Relaxed structures: I4/mmm In(101) on P3m1 CuScS2(11-20)

4 cells of In(101) on 1 of CuScS2(11-20), with [10-1] along [0001]; the film is strained by +3.8% and −2.5% in the plane and −0.7% along its normal. The learned potential PET-MAD placed the film on the substrate, for up to three pairs of terminations. DFT then relaxed up to 6 Å on each side of the interface, with the rest of the substrate held and the rest of the film rigid, and the same atoms of each slab alone.

The interface (12 Cu, 20 In, 24 S and 12 Sc atoms), relaxed in r2SCAN+rVV10:
68
Lattice="5.9824 0 0 0 6.4514 0 0 0 48" pbc="T T F"
S 2.244 3.056 7.124
S 4.952 5.465 7.198
Sc 3.538 1.044 7.573
Cu 0.232 3.691 7.785
Sc 3.498 4.257 8.953
S 5.122 2.169 9.12
Cu 5.872 6.39 9.071
S 2.14 6.4 9.209
S 2.211 3.226 10.976
Cu 5.947 3.249 11.01
S 5.053 5.377 11.001
Sc 3.535 1.073 11.053
S 2.18 0 12.85
Cu 5.912 0 12.85
S 5.083 2.151 12.85
Sc 3.53 4.301 12.85
Sc 3.53 1.075 14.713
S 2.18 3.226 14.713
Cu 5.912 3.226 14.713
S 5.083 5.376 14.713
S 2.18 0 16.575
Cu 5.912 0 16.575
S 5.083 2.151 16.575
Sc 3.53 4.301 16.575
Sc 3.53 1.075 18.437
S 2.18 3.226 18.437
Cu 5.912 3.226 18.437
S 5.083 5.376 18.437
S 2.18 0 20.3
Cu 5.912 0 20.3
S 5.083 2.151 20.3
Sc 3.53 4.301 20.3
Sc 3.53 1.075 22.162
S 2.18 3.226 22.162
Cu 5.912 3.226 22.162
S 5.083 5.376 22.162
Cu 5.92 0.017 24.005
S 5.08 2.157 24.017
Sc 3.531 4.301 23.995
S 2.188 6.448 24.02
Sc 3.533 1.08 25.914
S 2.179 3.223 25.877
Cu 5.914 3.227 25.905
S 5.105 5.391 25.876
Sc 3.61 4.304 27.595
S 5.023 2.168 27.698
S 2.154 6.369 27.71
Cu 5.872 6.45 27.769
In 5.481 5.161 30.125
In 2.623 0.605 30.218
In 5.627 1.938 30.398
In 2.397 3.726 30.454
In 4.397 3.599 32.934
In 1.319 5.449 32.875
In 4.322 0.349 32.975
In 1.379 2.156 33.105
In 0.114 0.442 35.57
In 3.105 2.055 35.57
In 0.114 3.668 35.57
In 3.105 5.28 35.57
In 1.945 0.415 38.17
In 4.936 2.028 38.17
In 1.945 3.641 38.17
In 4.936 5.254 38.17
In 3.72 0.415 40.844
In 0.729 2.028 40.844
In 3.72 3.641 40.844
In 0.729 5.254 40.844

The slab of P3m1 CuScS2(11-20) alone (12 Cu, 24 S and 12 Sc atoms), relaxed in r2SCAN+rVV10:
48
Lattice="5.9824 0 0 0 6.4514 0 0 0 34.56" pbc="T T F"
S 2.244 3.056 6.9
S 4.952 5.465 6.974
Sc 3.538 1.044 7.349
Cu 0.232 3.691 7.561
Sc 3.498 4.257 8.729
Cu 5.872 6.39 8.847
S 5.122 2.169 8.896
S 2.14 6.4 8.985
Sc 3.535 1.073 10.829
S 2.211 3.226 10.752
Cu 5.947 3.249 10.786
S 5.053 5.377 10.777
S 2.18 0 12.626
Cu 5.912 0 12.626
S 5.083 2.151 12.626
Sc 3.53 4.301 12.626
Sc 3.53 1.075 14.489
S 2.18 3.226 14.489
Cu 5.912 3.226 14.489
S 5.083 5.376 14.489
S 2.18 0 16.351
Cu 5.912 0 16.351
S 5.083 2.151 16.351
Sc 3.53 4.301 16.351
Sc 3.53 1.075 18.213
S 2.18 3.226 18.213
Cu 5.912 3.226 18.213
S 5.083 5.376 18.213
S 2.18 0 20.076
Cu 5.912 0 20.076
S 5.083 2.151 20.076
Sc 3.53 4.301 20.076
Sc 3.53 1.075 21.938
S 2.18 3.226 21.938
Cu 5.912 3.226 21.938
S 5.083 5.376 21.938
Sc 3.544 4.304 23.73
S 2.203 0 23.808
Cu 5.937 0.025 23.774
S 5.06 2.155 23.795
S 2.138 3.189 25.579
Cu 5.872 3.175 25.73
S 5.12 5.4 25.668
Sc 3.494 1.031 25.821
Cu 0.221 0.484 27.007
Sc 3.546 4.269 27.214
S 4.95 2.24 27.591
S 2.238 6.286 27.648

The strained slab of I4/mmm In(101) alone (20 In atoms), relaxed in r2SCAN+rVV10:
20
Lattice="5.9824 0 0 0 6.4514 0 0 0 24" pbc="T T F"
In 2.472 0.434 6.77
In 5.466 2.05 6.768
In 2.474 3.66 6.766
In 5.463 5.275 6.767
In 4.225 0.434 9.459
In 1.233 2.048 9.46
In 4.223 3.66 9.46
In 1.232 5.273 9.459
In 0.058 0.452 12.006
In 3.049 2.064 12.006
In 0.058 3.677 12.006
In 3.049 5.29 12.006
In 1.888 0.425 14.607
In 4.879 2.038 14.607
In 1.888 3.651 14.607
In 4.879 5.263 14.607
In 3.663 0.425 17.28
In 0.672 2.037 17.28
In 3.663 3.65 17.28
In 0.672 5.263 17.28
